Relaxed surfaces of LiO2Al7N6 (P2/m)

Miller indices refer to the conventional cell with roughly a = 5.0 Å, b = 3.1 Å, c = 21.6 Å, beta = 90.3°. A slab's termination, or an adsorbate's site, needn't be the most stable one. Unless it was free, the lattice is the bulk crystal's, which may come from another functional.

A (013) slab (56 Al, 8 Li, 48 N and 16 O atoms), relaxed in r2SCAN with the first 49 atoms held:
128
Lattice="5.0284 0 0 -0.2075 23.4286 0 0 0 25.8143" pbc="T T F"
O 1.098 0.327 10.68
O 1.443 20.467 10.946
Al 1.511 12.748 10.985
N 3.405 12.763 10.992
Al 3.224 20.572 10.991
Al 0.81 9.622 11.321
N 3.915 9.629 11.324
N 1.396 17.535 11.365
Al 3.321 17.544 11.369
Al 0.796 6.562 11.685
N 3.931 6.578 11.692
N 0.89 14.401 11.698
Al 4.025 14.417 11.705
Al 1.5 3.435 12.021
N 3.425 3.444 12.025
N 0.906 11.35 12.066
Al 4.011 11.357 12.069
Al 1.597 0.407 12.399
O 3.378 0.512 12.444
N 1.416 8.215 12.398
Al 3.31 8.231 12.405
O 3.723 20.652 12.71
N 1.401 5.163 12.766
Al 3.326 5.17 12.769
Li 0.751 20.749 12.752
N 0.893 2.022 13.095
Al 4.032 2.042 13.104
Al 0.789 17.712 13.126
N 3.928 17.732 13.135
Al 1.495 14.583 13.461
N 3.42 14.591 13.464
Li 3.863 22.434 13.478
O 0.89 22.53 13.52
Al 1.511 11.523 13.825
N 3.405 11.538 13.832
O 1.443 19.242 13.786
Al 3.224 19.347 13.831
Al 0.81 8.397 14.161
N 3.915 8.404 14.164
N 1.396 16.31 14.205
Al 3.321 16.319 14.209
Al 0.796 5.337 14.525
N 3.931 5.353 14.532
N 0.89 13.176 14.538
Al 4.025 13.192 14.545
Al 1.5 2.21 14.861
N 3.425 2.219 14.865
N 0.906 10.125 14.906
Al 4.011 10.132 14.909
Li 0.688 23.406 7.163
O 3.88 23.202 7.293
N 3.955 20.234 7.518
Al 0.666 20.295 7.704
Li 4.14 1.482 7.827
N 3.392 17.084 7.843
O 0.993 1.628 7.95
Al 1.617 17.095 8.003
O 1.494 21.75 8.053
Al 3.287 21.851 8.112
N 3.382 14.034 8.184
Al 1.635 14.044 8.365
N 3.925 10.886 8.517
N 1.385 18.818 8.528
Al 3.381 18.824 8.458
Al 0.67 10.867 8.681
N 0.863 15.646 8.843
Al 3.99 15.662 8.777
N 3.952 7.83 8.877
Al 0.671 7.815 9.059
Al 3.944 12.609 9.142
N 3.413 4.677 9.217
N 0.906 12.61 9.205
Al 1.629 4.615 9.364
Al 1.592 1.634 9.525
N 1.439 9.443 9.523
Al 3.343 9.448 9.464
O 3.356 1.764 9.658
Al 3.381 6.391 9.834
N 1.404 6.395 9.9
O 3.718 21.867 9.932
Li 0.741 22.062 9.869
Al 4.032 3.283 10.208
N 0.875 3.266 10.304
N 3.922 18.946 10.329
Al 0.764 18.962 10.3
Li 4.078 0.242 10.529
Al 1.508 15.818 10.64
N 3.426 15.815 10.65
Al 3.289 6.999 15.207
Al 1.402 22.642 15.177
N 1.408 6.987 15.252
O 3.18 22.695 15.338
Li 0.734 19.5 15.535
O 3.749 19.46 15.536
N 1.394 3.924 15.627
Al 3.313 3.946 15.567
Al 4.054 0.823 15.906
N 0.904 0.771 15.961
Al 0.808 16.462 16.02
N 3.939 16.541 16.043
Li 3.922 21.181 16.232
O 0.912 21.259 16.241
N 3.419 13.351 16.344
Al 1.424 13.334 16.375
Al 3.119 18.126 16.422
O 1.429 18.051 16.629
N 3.373 10.307 16.719
Al 1.468 10.287 16.755
Al 3.18 15.076 16.865
N 3.908 7.13 17.017
N 1.404 15.082 17.02
Al 0.872 7.133 17.083
Al 4.15 11.908 17.175
N 3.953 4.086 17.406
N 0.869 11.924 17.367
Al 0.828 4.09 17.462
Al 4.139 8.865 17.538
N 3.44 0.895 17.744
N 0.883 8.862 17.722
Al 1.43 0.943 17.788
Al 3.177 5.707 17.852
Al 1.482 21.546 17.85
N 1.432 5.708 18.074
O 3.168 21.346 18.128
Al 3.195 2.662 18.234
N 1.418 2.641 18.431
Al 3.959 22.849 18.5
N 0.677 22.85 18.735

A (013) slab (56 Al, 8 Li, 48 N and 16 O atoms), relaxed in r2SCAN:
128
Lattice="5.0284 0 0 -0.2075 23.4286 0 0 0 25.3984" pbc="T T F"
N 4.007 20.34 6.969
Al 0.725 20.345 7.187
N 3.435 17.104 7.283
Al 1.656 17.087 7.473
Li 4.109 1.764 7.614
O 1.549 21.792 7.576
N 3.403 14.004 7.662
O 0.751 1.26 7.751
Al 3.229 21.678 7.842
Al 1.654 14.005 7.87
Al 3.427 18.829 7.89
N 1.421 18.851 7.943
N 3.933 10.829 8.102
Al 4.016 15.643 8.226
Al 0.678 10.817 8.284
N 0.893 15.642 8.286
N 3.935 7.758 8.513
Al 0.654 7.766 8.723
N 0.922 12.584 8.726
Al 3.956 12.581 8.657
N 3.362 4.59 8.915
Al 1.579 4.572 9.12
N 1.433 9.393 9.14
Al 3.337 9.402 9.07
Al 1.475 1.548 9.248
O 3.257 1.718 9.328
Li 0.751 22.167 9.449
Al 3.359 6.339 9.495
O 3.745 21.953 9.471
N 1.378 6.347 9.58
N 3.947 19.015 9.728
Al 0.799 18.99 9.762
N 0.817 3.196 10.024
Al 3.961 3.23 9.967
Al 1.524 15.82 10.114
N 3.446 15.826 10.068
Li 4.05 0.275 10.331
O 1.461 20.515 10.39
O 1.052 0.293 10.479
Al 1.536 12.748 10.527
N 3.418 12.763 10.497
Al 3.241 20.589 10.512
N 1.419 17.566 10.772
Al 3.359 17.562 10.77
N 3.907 9.604 10.922
Al 0.8 9.601 10.959
N 0.908 14.418 11.172
Al 4.035 14.427 11.163
N 3.91 6.534 11.344
Al 0.766 6.523 11.375
N 0.913 11.359 11.603
Al 4.001 11.358 11.588
Al 1.469 3.386 11.774
N 3.389 3.394 11.772
N 1.407 8.195 12.025
Al 3.309 8.206 12.006
Al 1.583 0.401 12.137
O 3.36 0.489 12.198
O 3.743 20.691 12.196
Li 0.752 20.792 12.261
Al 3.309 5.144 12.439
N 1.38 5.142 12.463
N 3.954 17.759 12.531
Al 0.809 17.739 12.556
Al 4.011 2.015 12.843
N 0.867 1.994 12.868
N 3.441 14.611 12.935
Al 1.512 14.61 12.959
Li 3.861 22.391 13.137
O 1.461 19.265 13.201
O 0.871 22.491 13.202
Al 3.238 19.353 13.261
Al 1.511 11.548 13.392
N 3.414 11.559 13.373
N 1.432 16.36 13.626
Al 3.352 16.368 13.624
Al 0.82 8.395 13.811
N 3.908 8.395 13.795
Al 4.055 13.23 14.023
N 0.911 13.22 14.054
Al 0.786 5.327 14.235
N 3.913 5.336 14.227
Al 4.021 10.153 14.44
N 0.914 10.15 14.477
Al 1.462 2.192 14.628
N 3.402 2.187 14.626
N 1.403 6.991 14.902
Al 3.285 7.006 14.871
O 3.769 19.461 14.919
Al 1.372 22.593 14.887
O 3.152 22.667 15.009
Li 0.771 19.479 15.067
N 1.375 3.928 15.331
Al 3.297 3.934 15.284
Al 0.86 16.523 15.431
N 4.004 16.557 15.375
Al 4.022 0.764 15.636
N 0.874 0.739 15.67
N 3.443 13.406 15.818
Al 1.462 13.415 15.903
Li 3.862 21.015 15.949
O 0.869 21.229 15.927
O 1.564 18.036 16.07
Al 3.346 18.206 16.151
Al 1.484 10.352 16.329
N 3.388 10.361 16.258
Al 3.242 15.182 16.279
N 1.459 15.164 16.484
Al 0.865 7.173 16.741
N 3.899 7.17 16.673
Al 4.167 11.987 16.675
N 0.886 11.996 16.886
N 3.928 4.112 17.112
Al 4.143 8.937 17.114
Al 0.805 4.111 17.173
N 0.888 8.925 17.296
Al 1.394 0.924 17.509
N 3.4 0.903 17.455
Al 3.167 5.749 17.529
O 4.07 18.494 17.648
Al 1.384 21.505 17.557
N 1.417 5.75 17.737
Li 0.712 17.99 17.784
O 3.064 21.391 17.823
Al 3.165 2.666 17.925
N 1.386 2.65 18.115
Al 3.888 22.837 18.211
N 0.607 22.842 18.43
